Relaxed crystal structures

Ni4VO5 (I4/m), relaxed in r2SCAN+U:
{"group": "I4/m", "cell": {"a": 6.669, "c": 4.225}, "sites": [["V", "2a", 0, 0, 0], ["Ni", "8h", 0.1991, 0.3991, 0], ["O", "2b", 0, 0, 0.5], ["O", "8h", 0.3056, 0.1037, 0]]}
